Relaxed structures from a DFT study of the aqueous oxidation of the Si-C bond of Si(OH)3-CH3 (a cluster model of a low-k organosilicate) by HO2⁻; 3 further explicit waters, multistep oxidation

They can include metastable forms and fragments. Learned potentials proposed many of the starting structures.

The reactants' complex (1 C, 13 H, 8 O and 1 Si atoms, charge -1, singlet), relaxed in B3LYP-D4 in a continuum of water:
23
pbc="F F F"
O -0.5 0.064 0.471
Si 0.97 0.69 0.663
O 2.113 -0.518 0.516
O 1.295 1.85 -0.501
C 1.258 1.561 2.274
O 0.694 -2.628 -0.641
O -0.545 -2.489 0.092
O -0.047 -1.589 -2.991
O -1.586 0.358 -1.903
O -2.396 0.557 2.261
H 0.443 -2.308 -1.558
H 1.767 -1.333 0.088
H 1.146 1.59 -1.422
H 0.575 2.419 2.383
H 2.291 1.937 2.347
H 1.084 0.877 3.121
H -0.566 -1.485 0.289
H -0.64 -0.855 -2.674
H -0.619 -2.174 -3.51
H -1.189 0.306 -0.976
H -1.389 1.253 -2.216
H -2.487 1.52 2.299
H -1.671 0.397 1.588

The products' complex (1 C, 13 H, 8 O and 1 Si atoms, charge -1, singlet), relaxed in B3LYP-D4 in a continuum of water:
23
pbc="F F F"
O 0.049 2.814 -1.153
Si -0.112 1.282 -0.538
O -0.589 1.184 0.967
O -1.132 0.611 -1.653
C 2.127 0.482 -1.887
O 1.368 0.51 -0.678
O 0.381 -0.556 2.688
O -2.801 -0.218 1.358
O 0.898 -2.048 0.392
O -1.744 -1.899 -0.596
H 0.551 3.446 -0.618
H 0.059 0.153 2.047
H -1.405 -0.31 -1.426
H 1.567 -0.016 -2.696
H 3.054 -0.079 -1.7
H 2.388 1.502 -2.213
H 1.201 -0.207 3.065
H -2.756 -0.548 2.268
H -1.981 0.356 1.246
H 1.173 -1.231 -0.079
H 0.746 -1.707 1.304
H -2.203 -1.447 0.15
H -0.839 -2.075 -0.249

An intermediate (1 C, 13 H, 8 O and 1 Si atoms, charge -1, singlet), relaxed in B3LYP-D4 in a continuum of water:
23
pbc="F F F"
O -1.502 -1.426 1.722
Si -0.035 -0.659 1.362
O -0.175 1.014 1.042
O 0.311 -0.451 3.076
C 1.634 -1.479 1.057
O -0.352 -0.993 -0.469
O -1.737 -0.877 -0.904
O -1.979 1.655 -1.93
O 1.191 -0.204 -2.492
O 0.616 2.234 -1.256
H -2.047 -1.514 0.921
H -0.022 1.544 1.837
H -0.482 -0.284 3.606
H 1.967 -1.439 0.01
H 2.409 -1.018 1.689
H 1.571 -2.543 1.343
H -1.818 0.063 -1.215
H -1.068 1.996 -1.741
H -2.571 2.219 -1.41
H 0.639 -0.559 -1.737
H 2.073 -0.58 -2.354
H 0.404 1.82 -0.381
H 0.973 1.48 -1.777
